Relaxed structures: F-43m InSb(110) on Pnma GdScO3(001)

3 cells of InSb(110) on 2 of GdScO3(001), with [1-1-2] along [010]; the film is strained by +1.5% and −1.1% in the plane and +0.1% along its normal. The learned potential PET-MAD placed the film on the substrate, for up to three pairs of terminations. DFT then relaxed up to 6 Å on each side of the interface, with the rest of the substrate held and the rest of the film rigid, and the same atoms of each slab alone.

The strained slab of F-43m InSb(110) alone (30 In and 30 Sb atoms), relaxed in r2SCAN+rVV10:
60
Lattice="0 7.9097 0 -11.4804 0 0 0 0 34.56" pbc="T T F"
Sb -2.968 2.42 6.643
Sb -6.794 5.056 6.643
Sb -10.621 7.693 6.643
In -5.654 2.624 7.452
In -9.48 5.261 7.452
In -1.827 7.898 7.453
In -9.779 0.872 9.141
In -2.126 3.509 9.141
In -5.953 6.145 9.141
Sb -6.93 0.886 9.229
Sb -10.757 3.523 9.228
Sb -3.104 6.159 9.229
In -5.927 2.231 11.505
Sb -3.08 2.243 11.506
In -9.754 4.868 11.505
Sb -6.907 4.88 11.506
Sb -10.734 7.516 11.506
In -2.1 7.504 11.505
In -9.754 0.913 13.815
Sb -6.907 0.925 13.816
In -2.1 3.55 13.815
Sb -10.734 3.562 13.816
In -5.927 6.186 13.815
Sb -3.08 6.198 13.816
In -5.927 2.231 16.124
Sb -3.08 2.243 16.125
In -9.754 4.868 16.124
Sb -6.907 4.88 16.125
Sb -10.734 7.516 16.125
In -2.1 7.504 16.124
In -9.754 0.913 18.433
Sb -6.907 0.925 18.434
In -2.1 3.55 18.433
Sb -10.734 3.562 18.434
In -5.927 6.186 18.433
Sb -3.08 6.198 18.434
In -5.927 2.231 20.743
Sb -3.08 2.243 20.743
In -9.754 4.868 20.743
Sb -6.907 4.88 20.743
Sb -10.734 7.516 20.743
In -2.1 7.504 20.743
In -9.754 0.913 23.052
Sb -6.907 0.925 23.053
In -2.1 3.55 23.052
Sb -10.734 3.562 23.053
In -5.927 6.186 23.052
Sb -3.08 6.198 23.053
Sb -3.104 2.205 25.331
Sb -6.931 4.841 25.331
Sb -10.758 7.478 25.331
In -5.954 2.189 25.418
In -9.78 4.826 25.418
In -2.127 7.462 25.418
In -9.481 1.304 27.107
In -1.828 3.941 27.107
In -5.655 6.577 27.107
Sb -6.795 1.099 27.917
Sb -10.622 3.735 27.917
Sb -2.969 6.372 27.917
